Relaxed structures from a DFT study of the aqueous cleavage of the Ge-Si bond of Ge(OSiH3)(SiH3)2-SiH3 (a cluster model of SiGe under its native oxide) by F⁻; 3 further explicit waters

They can include metastable forms and fragments. Learned potentials proposed many of the starting structures.

The reactants' complex (1 F, 1 Ge, 18 H, 4 O and 4 Si atoms, charge -1, singlet), relaxed in B3LYP-D4 in a continuum of water:
28
pbc="F F F"
Si 3.192 2.5 0.386
O 2.093 1.833 -0.619
Ge 0.672 0.63 -0.294
Si -0.686 1.784 1.304
Si -0.27 0.421 -2.477
Si 1.778 -1.316 0.55
F -1.273 -0.994 0.066
O -1.746 -2.066 2.421
O -3.739 -0.278 -0.511
O -1.334 -3.281 -1.241
H 3.015 2.005 1.78
H 3.063 3.982 0.402
H 4.574 2.165 -0.053
H -0.853 0.985 2.543
H -2.026 2.085 0.741
H -0.036 3.074 1.669
H -0.221 -0.99 -2.938
H -1.684 0.876 -2.481
H 0.49 1.255 -3.447
H 1.246 -1.698 1.883
H 3.234 -1.04 0.694
H 1.615 -2.465 -0.377
H -1.55 -1.649 1.543
H -0.882 -2.132 2.852
H -2.802 -0.526 -0.301
H -3.661 0.358 -1.236
H -1.291 -2.413 -0.764
H -0.918 -3.105 -2.097

The products' complex (1 F, 1 Ge, 18 H, 4 O and 4 Si atoms, charge -1, singlet), relaxed in B3LYP-D4 in a continuum of water:
28
pbc="F F F"
Si 2.072 2.391 -1.241
O 1.543 0.853 -1.12
Ge 0.719 -0.106 0.257
Si -1.344 1.045 0.648
Si 0.857 -2.342 -0.571
Si -0.708 0.415 -3.479
F -0.145 -1.32 2.081
O -2.389 -2.656 1.975
O -0.234 -0.094 4.392
O 1.999 0.303 1.504
H 1.195 3.331 -0.488
H 3.455 2.542 -0.712
H 2.082 2.797 -2.67
H -2.475 0.095 0.494
H -1.542 2.165 -0.308
H -1.352 1.594 2.028
H 1.463 -2.376 -1.929
H -0.5 -2.935 -0.647
H 1.698 -3.156 0.344
H -0.676 1.853 -3.129
H -1.727 0.199 -4.539
H -1.094 -0.387 -2.292
H -2.943 -2.174 1.345
H 0.613 -0.026 -3.983
H -0.55 0.797 4.182
H -0.216 -0.561 3.515
H -1.538 -2.142 1.999
H 1.737 -0.104 2.345

An intermediate (1 F, 1 Ge, 18 H, 4 O and 4 Si atoms, charge -1, singlet), relaxed in B3LYP-D4 in a continuum of water:
28
pbc="F F F"
Si 2.113 2.126 -1.762
O 1.9 0.773 -0.866
Ge 0.262 -0.114 -0.349
Si -0.494 1.336 1.388
Si -1.013 -0.111 -2.37
Si 1.146 -2.231 0.3
F -1.734 -1.209 0.385
O -1.992 -2.314 2.732
O -4.146 -0.267 0.092
O 3.478 0.531 1.368
H 2.538 1.799 -3.149
H 3.164 2.975 -1.142
H 0.851 2.913 -1.842
H -0.516 0.622 2.69
H -1.859 1.843 1.098
H 0.416 2.508 1.519
H -1.371 -1.501 -2.752
H -2.262 0.676 -2.2
H -0.235 0.492 -3.488
H 1.016 -2.418 1.768
H 2.585 -2.346 -0.061
H 0.407 -3.324 -0.383
H -1.866 -1.891 1.84
H -1.095 -2.416 3.081
H -3.217 -0.609 0.188
H -4.095 0.371 -0.635
H 3.079 1.146 2
H 2.94 0.64 0.547

An intermediate (1 F, 1 Ge, 18 H, 4 O and 4 Si atoms, charge -1, singlet), relaxed in B3LYP-D4 in a continuum of water:
28
pbc="F F F"
Si 2.561 1.738 -0.379
O 1.605 1.046 0.777
Ge 0.744 -0.575 0.739
Si 1.801 -2.193 -0.679
Si -1.449 -0.511 1.702
Si -1.916 -2.511 -1.527
F 1.566 -1.169 2.322
O -0.167 0.341 -1.321
O -1.571 2.615 -0.621
O -0.126 3.016 1.69
H 1.809 2.767 -1.138
H 3.708 2.39 0.3
H 3.069 0.706 -1.317
H 1.671 -1.883 -2.119
H 1.206 -3.517 -0.377
H 3.243 -2.224 -0.309
H -1.843 -1.909 1.995
H -2.456 0.144 0.842
H -1.338 0.232 2.987
H -1.654 -3.426 -2.723
H -1.878 -3.6 -0.458
H -3.437 -2.451 -1.67
H -0.788 -0.426 -1.501
H -0.734 1.126 -1.12
H -2.487 2.384 -0.406
H -1.142 2.795 0.251
H 0.535 2.307 1.519
H -0.532 2.788 2.54

A reactant or product on its own (1 Ge, 12 H, 1 O and 4 Si atoms, singlet), relaxed in B3LYP-D4 in a continuum of water:
18
pbc="F F F"
Si 0.336 2.557 1.02
O -0.371 1.078 1.018
Ge -0.177 -0.43 -0.033
Si -1.514 -2.044 1.13
Si -1.039 0.169 -2.195
Si 2.171 -0.946 -0.047
H 1.813 2.44 1.153
H 0.043 3.295 -0.238
H -0.2 3.324 2.171
H -2.918 -1.567 1.206
H -0.985 -2.236 2.505
H -1.47 -3.336 0.399
H -0.219 1.256 -2.787
H -0.996 -1.019 -3.085
H -2.444 0.635 -2.061
H 2.93 0.129 -0.736
H 2.665 -1.077 1.348
H 2.375 -2.229 -0.767

A reactant or product on its own (1 F, 1 Ge, 9 H, 1 O and 3 Si atoms, singlet), relaxed in B3LYP-D4 in a continuum of water:
15
pbc="F F F"
F 0.775 -1.091 1.868
Ge 0.253 -0.633 0.19
Si 2.103 0.655 -0.667
Si -0.723 -2.637 -0.711
O -1.145 0.455 0.543
Si -1.408 2.042 0.899
H 2.531 1.601 0.392
H 3.199 -0.283 -1.006
H 1.647 1.386 -1.873
H 0.33 -3.673 -0.824
H -1.288 -2.32 -2.044
H -1.791 -3.07 0.223
H -0.26 2.869 0.446
H -1.583 2.217 2.362
H -2.641 2.482 0.202
